Relaxed structures from a DFT study of these cases:
- I in place of one Co atom in the top plane of the ferromagnetic Co(0001) surface
- I in place of one Co atom 1.9 Å below the ferromagnetic Co(0001) surface
- I in place of one Co atom 4.0 Å below the ferromagnetic Co(0001) surface

They can include metastable forms, forms that only their symmetry keeps from distorting, and reference structures, such as a clean host or a free molecule. Many lattices were held, and may come from another functional. Learned potentials proposed many of the starting structures, and made any amorphous part.

A slab (53 Co and 1 I atoms, net moment 84.7 μB), relaxed in rev-vdW-DF2 with the first 18 atoms held:
54
Lattice="7.4199 0 0 -3.7099 6.4258 0 0 0 23.5" pbc="T T F"
Co 0 1.428 5.5
Co 2.473 1.428 5.5
Co 4.947 1.428 5.5
Co -1.237 3.57 5.5
Co 1.237 3.57 5.5
Co 3.71 3.57 5.5
Co -2.473 5.712 5.5
Co 0 5.712 5.5
Co 2.473 5.712 5.5
Co 1.237 0.714 7.497
Co 3.71 0.714 7.497
Co 6.183 0.714 7.497
Co 0 2.856 7.497
Co 2.473 2.856 7.497
Co 4.947 2.856 7.497
Co -1.237 4.998 7.497
Co 1.237 4.998 7.497
Co 3.71 4.998 7.497
Co 0 1.428 9.52
Co 2.473 1.425 9.516
Co 4.946 1.428 9.52
Co -1.237 3.568 9.515
Co 1.234 3.571 9.516
Co 3.713 3.571 9.516
Co -2.475 5.713 9.515
Co 0.001 5.713 9.515
Co 2.473 5.712 9.52
Co 1.233 0.713 11.506
Co 3.713 0.713 11.506
Co 6.183 0.714 11.501
Co -0.003 2.854 11.506
Co 2.473 2.856 11.482
Co 4.95 2.854 11.506
Co -1.236 4.998 11.476
Co 1.237 5.002 11.506
Co 3.709 5.002 11.506
Co 0.002 1.429 13.531
Co 2.474 1.425 13.513
Co 4.945 1.429 13.531
Co -1.236 3.587 13.503
Co 1.235 3.571 13.513
Co 3.712 3.571 13.513
Co -2.458 5.703 13.503
Co -0.014 5.703 13.502
Co 2.474 5.709 13.531
Co 2.474 2.856 15.426
Co 1.228 0.722 15.469
Co 3.72 0.722 15.47
Co 6.184 0.714 15.471
Co 0.003 2.843 15.47
Co 4.945 2.844 15.47
Co 1.248 5.002 15.469
Co 3.698 5.002 15.47
I -1.238 4.999 16.899

A slab (53 Co and 1 I atoms, net moment 84.1 μB), relaxed in rev-vdW-DF2 with the first 18 atoms held:
54
Lattice="7.4199 0 0 -3.7099 6.4258 0 0 0 23.5" pbc="T T F"
Co 0 1.428 5.5
Co 2.473 1.428 5.5
Co 4.947 1.428 5.5
Co -1.237 3.57 5.5
Co 1.237 3.57 5.5
Co 3.71 3.57 5.5
Co -2.473 5.712 5.5
Co 0 5.712 5.5
Co 2.473 5.712 5.5
Co 1.237 0.714 7.497
Co 3.71 0.714 7.497
Co 6.183 0.714 7.497
Co 0 2.856 7.497
Co 2.473 2.856 7.497
Co 4.947 2.856 7.497
Co -1.237 4.998 7.497
Co 1.237 4.998 7.497
Co 3.71 4.998 7.497
Co 0 1.428 9.511
Co 2.483 1.432 9.512
Co 4.937 1.432 9.512
Co -1.244 3.577 9.512
Co 1.245 3.577 9.512
Co 3.71 3.57 9.535
Co -2.471 5.702 9.512
Co 0 5.712 9.523
Co 2.471 5.702 9.512
Co 1.275 0.692 11.431
Co 6.145 0.692 11.431
Co 0 2.901 11.431
Co 3.71 0.711 11.515
Co 2.475 2.857 11.526
Co 4.945 2.857 11.526
Co -1.234 5 11.516
Co 1.234 5 11.516
Co 3.71 4.997 11.526
I 0 1.43 13.558
Co 2.55 1.427 13.586
Co 4.87 1.427 13.586
Co -1.274 3.638 13.586
Co 1.274 3.638 13.586
Co 3.71 3.571 13.573
Co -2.434 5.647 13.586
Co 2.434 5.647 13.586
Co 0 5.713 13.582
Co 2.481 2.861 15.54
Co 4.939 2.861 15.54
Co 3.71 4.988 15.54
Co 3.71 0.707 15.569
Co -1.23 5.002 15.569
Co 1.231 5.002 15.569
Co 1.302 0.677 15.687
Co 6.118 0.677 15.687
Co 0 2.931 15.687

A slab (53 Co and 1 I atoms, net moment 83.8 μB), relaxed in rev-vdW-DF2 with the first 18 atoms held:
54
Lattice="7.4199 0 0 -3.7099 6.4258 0 0 0 23.5" pbc="T T F"
Co 0 1.428 5.5
Co 2.473 1.428 5.5
Co 4.947 1.428 5.5
Co -1.237 3.57 5.5
Co 1.237 3.57 5.5
Co 3.71 3.57 5.5
Co -2.473 5.712 5.5
Co 0 5.712 5.5
Co 2.473 5.712 5.5
Co 1.237 0.714 7.497
Co 3.71 0.714 7.497
Co 6.183 0.714 7.497
Co 0 2.856 7.497
Co 2.473 2.856 7.497
Co 4.947 2.856 7.497
Co -1.237 4.998 7.497
Co 1.237 4.998 7.497
Co 3.71 4.998 7.497
Co -1.236 3.521 9.441
Co -2.515 5.736 9.441
Co 0.043 5.736 9.441
Co -0.002 1.426 9.535
Co 2.474 1.433 9.541
Co 4.949 1.427 9.535
Co 1.242 3.567 9.541
Co 3.705 3.567 9.541
Co 2.474 5.714 9.535
Co 2.474 2.856 11.548
I -1.235 4.997 11.54
Co 6.184 0.714 11.552
Co 1.198 0.784 11.559
Co 3.749 0.784 11.559
Co 0.042 2.786 11.559
Co 4.905 2.787 11.559
Co 1.318 4.996 11.559
Co 3.63 4.996 11.559
Co -0.004 1.425 13.622
Co 2.474 1.428 13.613
Co 4.951 1.425 13.623
Co 1.238 3.569 13.614
Co 3.709 3.569 13.613
Co 2.474 5.716 13.622
Co -1.236 3.53 13.715
Co -2.507 5.731 13.715
Co 0.034 5.731 13.715
Co 1.235 0.726 15.592
Co 3.712 0.726 15.592
Co 6.183 0.713 15.582
Co 0.01 2.847 15.592
Co 4.937 2.847 15.592
Co 2.474 2.855 15.554
Co -1.236 4.997 15.622
Co 1.249 4.993 15.592
Co 3.698 4.993 15.592
